Relaxed structures from a DFT study of these cases:
- interstitial Si in Ni3Si (Pm-3m)
- Ni on Si's site in Ni3Si (Pm-3m)
- Si vacancy in Ni3Si (Pm-3m)
- Ni vacancy in Ni3Si (Pm-3m)
- Si on Ni's site in Ni3Si (Pm-3m)
- Si on Ni's site paired with interstitial Ni in Ni3Si (Pm-3m)

They can include metastable forms and reference structures, such as a clean host or a free molecule. Learned potentials proposed many of the starting structures, and made any amorphous part.

A periodic cell (Ni97Si31), relaxed in r2SCAN:
128
Lattice="6.9283 6.9283 6.9283 6.9283 -6.9283 -6.9283 -6.9283 6.9283 -6.9283" pbc="T T T"
Ni 1.728 0.005 -12.12
Ni 1.728 -1.727 -10.388
Si 0.001 0 -10.393
Ni -1.727 1.728 -10.398
Ni 1.736 1.735 -10.393
Si -3.463 3.464 -10.367
Si -0.005 3.464 -10.387
Ni 3.465 -1.734 -8.664
Ni 1.736 0 -8.658
Ni 5.194 0 -8.658
Ni 0.005 1.728 -8.666
Ni 3.465 1.734 -8.659
Ni -1.721 3.464 -8.672
Ni 1.729 3.464 -8.659
Ni 3.465 5.195 -8.659
Ni 5.195 -5.194 -6.929
Si 3.465 -3.464 -6.929
Ni 1.734 -1.734 -6.929
Ni 5.195 -1.734 -6.929
Si -0.005 0.006 -6.929
Si 3.465 0 -6.929
Ni -1.721 1.722 -6.929
Ni 1.729 1.734 -6.929
Ni 5.2 1.734 -6.929
Ni -3.463 3.464 -6.929
Si -0.025 3.464 -6.929
Si 3.465 3.464 -6.929
Ni -5.206 5.207 -6.929
Ni -1.721 5.207 -6.929
Ni 1.729 5.195 -6.929
Ni 5.2 5.195 -6.929
Si -6.922 6.923 -6.929
Si -3.463 6.902 -6.929
Si -0.005 6.923 -6.929
Ni 6.929 -5.193 -5.2
Ni 5.195 -3.464 -5.194
Ni 3.465 -1.734 -5.194
Ni 6.929 -1.735 -5.2
Ni 1.736 0 -5.2
Ni 5.194 0 -5.2
Ni 8.656 -0.005 -5.192
Ni 0.006 1.728 -5.192
Ni 3.465 1.734 -5.199
Ni 6.924 1.728 -5.192
Ni -1.721 3.464 -5.186
Ni 1.729 3.464 -5.199
Ni 5.2 3.464 -5.199
Ni 8.65 3.464 -5.186
Ni -3.463 5.207 -5.186
Ni 0.006 5.201 -5.192
Ni 3.465 5.195 -5.199
Ni 6.924 5.201 -5.192
Ni -1.727 6.933 -5.192
Ni 1.736 6.928 -5.2
Ni 5.194 6.928 -5.2
Ni 1.728 -1.727 -3.47
Ni 5.201 -1.727 -3.47
Ni 8.664 -1.735 -3.465
Si 0.001 0 -3.465
Si 3.465 -0.006 -3.459
Si 6.929 0 -3.465
Ni -1.727 1.728 -3.46
Ni 1.736 1.735 -3.465
Ni 5.194 1.735 -3.465
Ni 8.656 1.728 -3.46
Si -3.463 3.464 -3.491
Si -0.005 3.464 -3.471
Si 3.465 3.464 -3.465
Si 6.935 3.464 -3.471
Ni -1.727 5.201 -3.46
Ni 1.736 5.193 -3.465
Ni 5.194 5.193 -3.465
Si -3.464 6.923 -3.471
Si 0.001 6.928 -3.465
Si 3.465 6.934 -3.459
Ni -1.734 8.664 -3.465
Ni 1.728 8.656 -3.47
Si 0.006 10.393 -3.459
Ni 3.465 -1.721 -1.743
Ni 6.934 -1.727 -1.738
Ni 1.728 0.005 -1.738
Ni 5.202 0.005 -1.737
Ni 8.664 0 -1.73
Ni 12.122 0 -1.73
Ni 0.001 1.735 -1.73
Ni 3.465 1.729 -1.731
Ni 6.929 1.735 -1.73
Ni 10.393 1.734 -1.736
Ni -1.733 3.464 -1.736
Ni 1.735 3.464 -1.731
Ni 5.195 3.464 -1.731
Ni 8.663 3.464 -1.736
Ni 0.001 5.193 -1.73
Ni 3.465 5.2 -1.731
Ni 6.929 5.193 -1.73
Ni 1.728 6.924 -1.738
Ni 5.202 6.924 -1.737
Ni 3.465 8.65 -1.744
Ni -0.004 8.656 -1.737
Ni -1.728 10.393 -1.731
Ni 1.722 10.393 -1.743
Si 10.393 0 -0.001
Ni 1.735 1.729 -0.001
Ni 5.195 1.729 -0.001
Ni 8.663 1.734 -0.001
Si 0.001 3.464 -0.001
Si 3.465 3.464 -0.001
Si 6.929 3.464 -0.001
Ni 1.735 5.2 -0.001
Ni 5.195 5.2 -0.001
Si 0.007 6.934 -0.001
Si 3.465 6.955 -0.001
Ni 1.722 8.65 -0.001
Si 0.027 10.393 -0.001
Ni 3.465 1.729 1.73
Ni 6.929 1.735 1.728
Ni 10.393 1.734 1.735
Ni 1.734 3.464 1.729
Ni 5.195 3.464 1.73
Ni 8.663 3.464 1.735
Ni 3.465 5.2 1.729
Ni 6.929 5.193 1.728
Ni 5.201 6.924 1.736
Ni 3.465 8.65 1.742
Si 3.465 3.464 3.463
Ni 5.194 5.194 3.463
Si 3.465 6.934 3.458
Ni 6.924 5.201 5.191

A periodic cell (Ni95Si33), relaxed in r2SCAN:
128
Lattice="6.9283 6.9283 6.9283 6.9283 -6.9283 -6.9283 -6.9283 6.9283 -6.9283" pbc="T T T"
Ni 0.018 1.708 -12.125
Ni 1.84 -1.732 -10.401
Si 0.014 -0.002 -10.396
Ni -1.721 1.726 -10.4
Ni 1.731 1.738 -10.39
Si 3.464 0.112 -10.281
Ni 5.196 -3.467 -8.655
Ni 1.731 0.003 -8.655
Ni 5.196 0.003 -8.655
Ni -0.001 1.732 -8.661
Ni -1.732 3.461 -8.667
Ni 1.72 3.471 -8.655
Ni 3.464 -1.732 -8.606
Ni 3.464 1.766 -8.627
Ni -0.019 5.196 -8.637
Ni 3.464 5.196 -8.647
Ni 5.207 -5.202 -6.922
Si 6.928 -3.46 -6.925
Ni 5.208 -1.732 -6.92
Si 3.464 0.008 -6.912
Si 6.928 -0.004 -6.925
Ni 1.72 1.738 -6.922
Ni 5.207 1.738 -6.922
Si -0.015 3.466 -6.927
Si 3.464 3.48 -6.913
Ni -5.088 5.196 -6.921
Ni -1.841 5.196 -6.921
Ni 1.713 5.196 -6.92
Ni 5.214 5.196 -6.92
Si -6.914 6.926 -6.927
Si -0.015 6.926 -6.927
Si 3.464 6.912 -6.913
Ni 5.199 -3.473 -5.197
Ni 8.648 -3.455 -5.197
Ni 3.464 -1.732 -5.197
Ni 6.928 -1.732 -5.197
Ni 1.728 0.009 -5.197
Ni 5.199 0.009 -5.197
Ni 8.648 -0.009 -5.197
Ni 3.464 1.746 -5.197
Ni -0.019 1.756 -5.197
Ni 6.946 1.756 -5.197
Ni -1.841 3.472 -5.197
Ni 1.713 3.473 -5.197
Ni 5.214 3.473 -5.197
Si -3.465 5.196 -5.197
Ni -0.055 5.196 -5.197
Ni 3.464 5.196 -5.197
Ni 6.982 5.196 -5.197
Ni -5.088 6.92 -5.197
Ni -1.841 6.92 -5.197
Ni 1.713 6.92 -5.197
Ni 5.214 6.92 -5.197
Ni -0.019 8.636 -5.197
Ni 3.464 8.647 -5.197
Si 6.928 -3.46 -3.469
Si 10.392 -3.447 -3.457
Ni 5.208 -1.732 -3.474
Ni 8.656 -1.732 -3.456
Si 3.464 0.008 -3.482
Si 6.928 -0.004 -3.469
Si 10.392 -0.017 -3.457
Ni 1.72 1.738 -3.472
Ni 5.207 1.738 -3.472
Ni 8.659 1.726 -3.462
Si -0.015 3.466 -3.467
Si 3.464 3.48 -3.481
Si 6.943 3.466 -3.467
Ni -1.841 5.196 -3.473
Ni 1.713 5.196 -3.473
Ni 5.214 5.196 -3.473
Si -0.015 6.926 -3.467
Si 3.464 6.912 -3.481
Ni -1.732 8.667 -3.462
Ni 1.72 8.654 -3.472
Si 10.392 3.352 -3.353
Ni 3.464 -1.732 -1.787
Ni 3.464 1.766 -1.767
Ni -0.019 5.196 -1.757
Ni 6.947 5.196 -1.757
Ni 3.464 8.627 -1.766
Ni 1.731 0.003 -1.739
Ni 5.196 0.003 -1.739
Ni 8.648 -0.007 -1.726
Ni 0 1.732 -1.733
Ni 6.928 1.732 -1.733
Ni 10.392 1.698 -1.699
Ni 1.72 3.471 -1.739
Ni 5.207 3.471 -1.739
Ni 8.659 3.461 -1.726
Ni 3.464 5.196 -1.746
Ni 1.72 6.921 -1.739
Ni 5.207 6.921 -1.739
Ni 0 8.66 -1.733
Ni -1.721 10.399 -1.726
Ni 1.731 10.389 -1.739
Ni 0.018 12.124 -1.709
Si 3.464 0.112 -0.113
Si 3.464 10.28 -0.113
Ni 1.731 1.738 -0.004
Ni 5.196 1.738 -0.004
Ni 8.648 1.726 0.006
Si 3.464 3.482 -0.009
Si 6.928 3.468 0.004
Si 10.392 3.456 0.017
Ni 1.728 5.196 -0.009
Ni 5.199 5.196 -0.009
Ni 8.648 5.196 0.008
Si 3.464 6.911 -0.009
Si 6.928 6.924 0.003
Ni 1.731 8.654 -0.004
Ni 5.196 8.654 -0.004
Si 0.014 10.395 0.002
Ni 3.464 1.787 1.731
Ni 5.208 3.473 1.731
Ni 8.656 3.456 1.731
Ni 3.464 5.196 1.731
Ni 6.928 5.196 1.731
Ni 5.208 6.919 1.731
Ni 3.464 8.606 1.731
Ni 1.84 10.4 1.731
Si 10.392 3.456 3.446
Si 6.928 3.468 3.459
Ni 5.199 5.196 3.472
Ni 8.648 5.196 3.454
Si 6.928 6.924 3.459
Ni 5.196 8.654 3.466
Ni 5.207 6.921 5.202
